Relaxed surfaces of LuPtSn (F-43m)

Miller indices refer to the conventional cell with roughly a = 6.5 Å. A slab's termination, or an adsorbate's site, needn't be the most stable one. Unless it was free, the lattice is the bulk crystal's, which may come from another functional.

A (111) slab (2 Lu, 2 Pt and 2 Sn atoms), relaxed in RPBE with the first 3 atoms held:
6
Lattice="4.6882 0 0 -2.3441 4.0601 0 0 0 20.9818" pbc="T T F"
Sn 0 2.707 6.528
Pt 2.344 1.353 7.327
Lu 0 0 8.284
Sn 2.344 1.353 10.202
Pt 0 0 11.093
Lu 0 2.707 11.969

A (111) slab with C added as an adsorbate (1 C, 6 Lu, 6 Pt and 6 Sn atoms), relaxed in RPBE with the first 9 atoms held:
19
Lattice="0 8.1201 0 -7.0322 4.0601 0 0 0 20.9818" pbc="T T F"
Sn -4.688 2.707 6.528
Sn 0 2.707 6.528
Sn -2.344 6.767 6.528
Pt -2.344 1.353 7.327
Pt -4.688 5.413 7.327
Pt 0 5.413 7.327
Lu 0 0 8.284
Lu -2.344 4.06 8.284
Lu -4.688 8.12 8.284
Sn 0 5.281 10.224
Sn -4.706 5.38 10.185
Sn -2.326 9.44 10.185
Pt 0 0.206 11.126
Pt -2.453 3.939 11.143
Pt -4.579 7.999 11.143
Lu 0 2.811 12.053
Lu -2.333 6.526 12.201
C 0 6.671 12.192
Lu -4.699 10.587 12.201

A (111) slab with C added as an adsorbate (1 C, 6 Lu, 6 Pt and 6 Sn atoms), relaxed in RPBE with the first 9 atoms held:
19
Lattice="0 8.1201 0 -7.0322 4.0601 0 0 0 20.9818" pbc="T T F"
Sn -4.688 2.707 6.528
Sn 0 2.707 6.528
Sn -2.344 6.767 6.528
Pt -2.344 1.353 7.327
Pt -4.688 5.413 7.327
Pt 0 5.413 7.327
Lu 0 0 8.284
Lu -2.344 4.06 8.284
Lu -4.688 8.12 8.284
Sn -2.435 1.406 10.074
Sn -4.788 5.305 10.316
Sn -6.988 9.614 10.316
Pt -0.133 0.077 11.122
Pt -2.387 4.156 11.088
Pt -4.793 8.11 11.088
Lu -0.155 2.755 12.111
Lu -2.463 6.877 12.111
C -1.616 0.933 12.488
Lu -3.564 2.058 12.67

A (111) slab with CH3 added as an adsorbate (1 C, 3 H, 6 Lu, 6 Pt and 6 Sn atoms), relaxed in RPBE with the first 9 atoms held:
22
Lattice="0 8.1201 0 -7.0322 4.0601 0 0 0 20.9818" pbc="T T F"
Sn -4.688 2.707 6.528
Sn 0 2.707 6.528
Sn -2.344 6.767 6.528
Pt -2.344 1.353 7.327
Pt -4.688 5.413 7.327
Pt 0 5.413 7.327
Lu 0 0 8.284
Lu -2.344 4.06 8.284
Lu -4.688 8.12 8.284
Sn -4.66 5.43 10.225
Sn -0.028 5.43 10.226
Sn -2.344 9.44 10.226
Pt -2.344 4.021 11.072
Pt -6.999 4.079 11.072
Pt -4.721 8.139 11.073
Lu -4.688 2.706 11.97
Lu 0 2.707 11.972
Lu -2.343 6.765 12.171
C -2.347 6.765 14.509
H -3.074 6.049 14.941
H -1.363 6.493 14.941
H -2.603 7.753 14.941

A (111) slab with CH3 added as an adsorbate (1 C, 3 H, 6 Lu, 6 Pt and 6 Sn atoms), relaxed in RPBE with the first 9 atoms held:
22
Lattice="0 8.1201 0 -7.0322 4.0601 0 0 0 20.9818" pbc="T T F"
Lu -4.688 2.707 6.472
Lu 0 2.707 6.472
Lu -2.344 6.767 6.472
Pt 0 0 7.327
Pt -2.344 4.06 7.327
Pt -4.688 8.12 7.327
Sn -2.344 1.353 8.284
Sn -4.688 5.413 8.284
Sn 0 5.413 8.284
Lu 0 0.063 10.162
Lu -2.289 4.028 10.162
Lu -4.745 8.087 10.162
Pt -4.644 5.387 11.146
Pt -0.001 5.465 11.147
Pt -2.39 9.447 11.144
Sn -2.345 6.766 11.925
Sn -4.689 10.826 11.925
Sn -0.001 2.706 12.147
C -0.012 2.696 14.354
H -0.013 1.656 14.702
H -0.913 3.211 14.705
H -6.149 7.273 14.717
